Relaxed surfaces of TaW3B4 (Pmm2)

Miller indices refer to the conventional cell with roughly a = 3.2 Å, b = 3.1 Å, c = 8.5 Å. A slab's termination, or an adsorbate's site, needn't be the most stable one. Unless it was free, the lattice is the bulk crystal's, which may come from another functional.

A (111) slab (16 B, 4 Ta and 12 W atoms), relaxed in r2SCAN with the first 16 atoms held:
32
Lattice="4.4494 0 0 2.1561 8.8142 0 0 0 22.1822" pbc="T T F"
B 3.344 0.896 6.218
B 2.209 5.235 6.214
B 1.14 3.846 6.488
W 4.433 5.828 6.529
B 4.448 8.279 6.477
W 1.127 1.478 6.568
Ta 2.202 7.612 6.804
W 3.343 3.215 6.864
B 1.147 0.233 8.357
B 4.449 4.618 8.352
W 3.371 0.935 8.54
W 2.225 5.29 8.527
W 1.147 2.648 8.987
Ta 4.449 7.053 8.986
B 3.371 3.325 9.163
B 2.225 7.79 9.179
B 2.278 4.081 10.551
B 5.582 8.499 10.554
W 1.212 0.37 10.714
W 4.496 4.761 10.694
W 3.444 2.083 11.071
Ta 2.293 6.487 11.115
B 1.201 2.765 11.283
B 4.516 7.178 11.306
W 2.313 4.159 12.802
W 5.609 8.593 12.807
W 1.217 1.54 13.088
B 3.357 7.965 13.146
B 4.508 3.527 13.153
Ta 4.544 5.944 13.229
B 3.444 2.125 13.417
B 2.306 6.586 13.489

A (111) slab (16 B, 4 Ta and 12 W atoms), relaxed in r2SCAN with the first 16 atoms held:
32
Lattice="4.4494 0 0 2.1561 8.8142 0 0 0 22.1822" pbc="T T F"
B 3.455 2.127 6.232
B 2.321 6.585 6.186
B 4.523 3.522 6.545
Ta 4.553 5.942 6.456
B 3.374 7.962 6.546
W 1.227 1.534 6.574
W 2.327 4.167 6.887
W 5.624 8.599 6.875
B 1.215 2.764 8.367
B 4.518 7.229 8.352
W 3.44 2.087 8.543
Ta 2.293 6.492 8.544
W 1.215 0.374 8.99
W 4.518 4.729 9.004
B 2.293 4.057 9.179
B 5.596 8.486 9.173
B 3.386 3.317 10.565
B 2.243 7.753 10.564
W 1.161 2.63 10.712
Ta 4.473 7.055 10.742
W 3.369 0.923 11.091
W 2.234 5.308 11.092
B 1.139 0.26 11.279
B 4.465 4.642 11.282
W 3.364 3.221 12.813
Ta 2.225 7.616 12.895
W 1.14 1.47 13.104
W 4.449 5.817 13.144
B 1.16 3.837 13.201
B 4.472 8.272 13.234
B 3.361 0.896 13.446
B 2.227 5.232 13.44

A (111) slab with H2O added as an adsorbate (32 B, 2 H, 1 O, 8 Ta and 24 W atoms), relaxed in r2SCAN with the first 32 atoms held:
67
Lattice="8.8988 0 0 2.1561 8.8142 0 0 0 22.1822" pbc="T T F"
B 3.344 0.896 6.218
B 7.793 0.896 6.218
B 2.209 5.235 6.214
B 6.658 5.235 6.214
B 1.14 3.846 6.488
B 5.589 3.846 6.488
W 4.433 5.828 6.529
W 8.883 5.828 6.529
B 4.448 8.279 6.477
B 8.897 8.279 6.477
W 1.127 1.478 6.568
W 5.576 1.478 6.568
Ta 2.202 7.612 6.804
Ta 6.652 7.612 6.804
W 3.343 3.215 6.864
W 7.792 3.215 6.864
B 1.147 0.233 8.357
B 5.596 0.233 8.357
B 4.449 4.618 8.352
B 8.899 4.618 8.352
W 3.371 0.935 8.54
W 7.821 0.935 8.54
W 2.225 5.29 8.527
W 6.674 5.29 8.527
W 1.147 2.648 8.987
W 5.596 2.648 8.987
Ta 4.449 7.053 8.986
Ta 8.899 7.053 8.986
B 3.371 3.325 9.163
B 7.821 3.325 9.163
B 2.225 7.79 9.179
B 6.674 7.79 9.179
B 2.279 4.081 10.546
B 6.726 4.078 10.541
B 5.587 8.497 10.549
B 10.034 8.498 10.553
W 1.217 0.371 10.716
W 5.662 0.366 10.714
W 4.494 4.761 10.688
W 8.944 4.764 10.688
W 3.445 2.083 11.07
W 7.897 2.081 11.072
Ta 2.287 6.487 11.122
Ta 6.749 6.481 11.119
B 1.199 2.776 11.292
B 5.651 2.762 11.279
B 4.52 7.172 11.3
B 8.961 7.176 11.322
W 2.323 4.168 12.795
W 6.756 4.159 12.785
W 5.609 8.591 12.8
W 10.072 8.589 12.806
W 1.221 1.532 13.089
W 5.67 1.543 13.087
B 8.962 3.513 13.064
B 7.817 7.953 13.091
B 4.513 3.525 13.152
Ta 4.548 5.944 13.227
B 3.364 7.968 13.164
Ta 9.004 5.938 13.312
B 3.451 2.124 13.417
B 7.9 2.115 13.416
B 2.327 6.586 13.491
B 6.748 6.59 13.479
O 8.878 5.665 15.57
H 9.495 4.978 15.848
H 7.985 5.348 15.763

A (111) slab with H2O added as an adsorbate (32 B, 2 H, 1 O, 8 Ta and 24 W atoms), relaxed in r2SCAN with the first 32 atoms held:
67
Lattice="8.8988 0 0 2.1561 8.8142 0 0 0 22.1822" pbc="T T F"
B 3.455 2.127 6.232
B 7.904 2.127 6.232
B 2.321 6.585 6.186
B 6.77 6.585 6.186
B 4.523 3.522 6.545
B 8.973 3.522 6.545
Ta 4.553 5.942 6.456
Ta 9.002 5.942 6.456
B 3.374 7.962 6.546
B 7.823 7.962 6.546
W 1.227 1.534 6.574
W 5.677 1.534 6.574
W 2.327 4.167 6.887
W 6.777 4.167 6.887
W 5.624 8.599 6.875
W 10.073 8.599 6.875
B 1.215 2.764 8.367
B 5.665 2.764 8.367
B 4.518 7.229 8.352
B 8.967 7.229 8.352
W 3.44 2.087 8.543
W 7.889 2.087 8.543
Ta 2.293 6.492 8.544
Ta 6.743 6.492 8.544
W 1.215 0.374 8.99
W 5.665 0.374 8.99
W 4.518 4.729 9.004
W 8.967 4.729 9.004
B 2.293 4.057 9.179
B 6.743 4.057 9.179
B 5.596 8.486 9.173
B 10.045 8.486 9.173
B 3.383 3.318 10.561
B 7.835 3.318 10.568
B 2.243 7.753 10.556
B 6.69 7.754 10.561
W 1.161 2.635 10.715
W 5.606 2.63 10.713
Ta 4.472 7.055 10.736
Ta 8.92 7.055 10.73
W 3.367 0.919 11.092
W 7.816 0.922 11.09
W 2.216 5.31 11.1
W 6.694 5.309 11.099
B 1.139 0.264 11.271
B 5.588 0.255 11.28
B 4.458 4.648 11.275
B 8.916 4.643 11.299
W 3.368 3.219 12.806
W 7.8 3.212 12.809
Ta 2.224 7.618 12.878
Ta 6.669 7.613 12.887
W 1.135 1.461 13.102
W 5.587 1.472 13.102
B 1.159 3.833 13.144
W 4.441 5.813 13.139
B 5.601 3.829 13.219
W 8.891 5.815 13.2
B 4.469 8.267 13.234
B 8.918 8.281 13.19
B 3.355 0.892 13.446
B 7.808 0.899 13.443
B 2.239 5.227 13.428
B 6.652 5.229 13.434
O 8.917 5.883 15.51
H 8.154 5.362 15.789
H 9.704 5.386 15.768

A (111) slab with NH3 added as an adsorbate (32 B, 3 H, 1 N, 8 Ta and 24 W atoms), relaxed in r2SCAN with the first 32 atoms held:
68
Lattice="8.8988 0 0 2.1561 8.8142 0 0 0 22.1822" pbc="T T F"
B 3.344 0.896 6.218
B 7.793 0.896 6.218
B 2.209 5.235 6.214
B 6.658 5.235 6.214
B 1.14 3.846 6.488
B 5.589 3.846 6.488
W 4.433 5.828 6.529
W 8.883 5.828 6.529
B 4.448 8.279 6.477
B 8.897 8.279 6.477
W 1.127 1.478 6.568
W 5.576 1.478 6.568
Ta 2.202 7.612 6.804
Ta 6.652 7.612 6.804
W 3.343 3.215 6.864
W 7.792 3.215 6.864
B 1.147 0.233 8.357
B 5.596 0.233 8.357
B 4.449 4.618 8.352
B 8.899 4.618 8.352
W 3.371 0.935 8.54
W 7.821 0.935 8.54
W 2.225 5.29 8.527
W 6.674 5.29 8.527
W 1.147 2.648 8.987
W 5.596 2.648 8.987
Ta 4.449 7.053 8.986
Ta 8.899 7.053 8.986
B 3.371 3.325 9.163
B 7.821 3.325 9.163
B 2.225 7.79 9.179
B 6.674 7.79 9.179
B 2.279 4.082 10.547
B 6.727 4.077 10.542
B 5.587 8.497 10.549
B 10.033 8.498 10.556
W 1.217 0.373 10.714
W 5.662 0.366 10.715
W 4.494 4.761 10.687
W 8.945 4.763 10.684
W 3.445 2.084 11.071
W 7.897 2.08 11.073
Ta 2.287 6.488 11.123
Ta 6.75 6.481 11.117
B 1.199 2.776 11.291
B 5.651 2.763 11.281
B 4.52 7.173 11.298
B 8.96 7.177 11.328
W 2.32 4.168 12.796
W 6.76 4.162 12.787
W 5.61 8.593 12.799
W 10.075 8.594 12.807
W 1.221 1.536 13.09
W 5.671 1.545 13.088
B 4.513 3.526 13.146
B 8.962 3.517 13.088
B 7.819 7.952 13.084
Ta 4.549 5.945 13.224
B 3.368 7.971 13.165
Ta 9.003 5.934 13.325
B 3.452 2.124 13.418
B 7.9 2.117 13.42
B 2.333 6.591 13.486
B 6.746 6.591 13.473
N 8.925 5.761 15.624
H 8.676 4.814 15.887
H 9.824 5.982 16.035
H 8.223 6.386 16.005

A (111) slab with NH3 added as an adsorbate (32 B, 3 H, 1 N, 8 Ta and 24 W atoms), relaxed in r2SCAN with the first 32 atoms held:
68
Lattice="8.8988 0 0 2.1561 8.8142 0 0 0 22.1822" pbc="T T F"
B 3.344 0.896 6.218
B 7.793 0.896 6.218
B 2.209 5.235 6.214
B 6.658 5.235 6.214
B 1.14 3.846 6.488
B 5.589 3.846 6.488
W 4.433 5.828 6.529
W 8.883 5.828 6.529
B 4.448 8.279 6.477
B 8.897 8.279 6.477
W 1.127 1.478 6.568
W 5.576 1.478 6.568
Ta 2.202 7.612 6.804
Ta 6.652 7.612 6.804
W 3.343 3.215 6.864
W 7.792 3.215 6.864
B 1.147 0.233 8.357
B 5.596 0.233 8.357
B 4.449 4.618 8.352
B 8.899 4.618 8.352
W 3.371 0.935 8.54
W 7.821 0.935 8.54
W 2.225 5.29 8.527
W 6.674 5.29 8.527
W 1.147 2.648 8.987
W 5.596 2.648 8.987
Ta 4.449 7.053 8.986
Ta 8.899 7.053 8.986
B 3.371 3.325 9.163
B 7.821 3.325 9.163
B 2.225 7.79 9.179
B 6.674 7.79 9.179
B 6.731 4.078 10.547
B 10.034 8.497 10.546
B 2.278 4.08 10.553
B 5.586 8.502 10.553
W 1.209 0.373 10.704
W 5.666 0.371 10.708
W 4.499 4.762 10.694
W 8.947 4.755 10.693
W 3.43 2.083 11.077
W 7.918 2.082 11.081
Ta 2.294 6.484 11.116
Ta 6.742 6.486 11.116
B 1.201 2.773 11.299
B 5.655 2.759 11.277
B 4.51 7.189 11.315
B 8.966 7.167 11.296
W 2.325 4.168 12.803
W 6.764 4.16 12.797
W 5.634 8.595 12.798
W 10.043 8.587 12.785
B 3.37 7.948 13.038
W 5.673 1.541 13.086
B 8.962 3.528 13.124
W 1.227 1.542 13.155
B 4.521 3.531 13.166
Ta 4.551 5.937 13.228
Ta 8.998 5.953 13.229
B 7.811 7.97 13.176
B 3.474 2.125 13.407
B 7.884 2.129 13.406
B 2.315 6.579 13.487
B 6.762 6.593 13.497
N 1.18 1.283 15.424
H 0.835 0.356 15.649
H 2.105 1.387 15.824
H 0.559 1.962 15.849

A (111) slab with NH3 added as an adsorbate (32 B, 3 H, 1 N, 8 Ta and 24 W atoms), relaxed in r2SCAN with the first 32 atoms held:
68
Lattice="8.8988 0 0 2.1561 8.8142 0 0 0 22.1822" pbc="T T F"
B 3.455 2.127 6.232
B 7.904 2.127 6.232
B 2.321 6.585 6.186
B 6.77 6.585 6.186
B 4.523 3.522 6.545
B 8.973 3.522 6.545
Ta 4.553 5.942 6.456
Ta 9.002 5.942 6.456
B 3.374 7.962 6.546
B 7.823 7.962 6.546
W 1.227 1.534 6.574
W 5.677 1.534 6.574
W 2.327 4.167 6.887
W 6.777 4.167 6.887
W 5.624 8.599 6.875
W 10.073 8.599 6.875
B 1.215 2.764 8.367
B 5.665 2.764 8.367
B 4.518 7.229 8.352
B 8.967 7.229 8.352
W 3.44 2.087 8.543
W 7.889 2.087 8.543
Ta 2.293 6.492 8.544
Ta 6.743 6.492 8.544
W 1.215 0.374 8.99
W 5.665 0.374 8.99
W 4.518 4.729 9.004
W 8.967 4.729 9.004
B 2.293 4.057 9.179
B 6.743 4.057 9.179
B 5.596 8.486 9.173
B 10.045 8.486 9.173
B 3.386 3.319 10.57
B 7.832 3.319 10.562
B 2.241 7.754 10.561
B 6.692 7.755 10.554
W 1.156 2.629 10.713
W 5.61 2.635 10.716
Ta 4.47 7.054 10.728
Ta 8.921 7.055 10.734
W 3.367 0.923 11.094
W 7.816 0.919 11.093
W 2.247 5.31 11.099
W 6.663 5.312 11.101
B 1.14 0.254 11.283
B 5.589 0.264 11.271
B 4.469 4.642 11.301
B 8.907 4.65 11.273
W 3.349 3.215 12.812
W 7.817 3.222 12.808
Ta 2.218 7.614 12.884
Ta 6.674 7.617 12.872
W 1.136 1.478 13.104
W 5.585 1.463 13.103
W 8.892 5.813 13.136
B 1.151 3.83 13.233
B 5.607 3.837 13.153
W 4.44 5.819 13.22
B 4.467 8.285 13.172
B 8.917 8.269 13.229
B 3.359 0.901 13.445
B 7.804 0.892 13.448
B 2.197 5.23 13.431
B 6.691 5.228 13.428
N 4.474 5.931 15.509
H 4.598 6.886 15.822
H 5.24 5.377 15.873
H 3.604 5.579 15.891
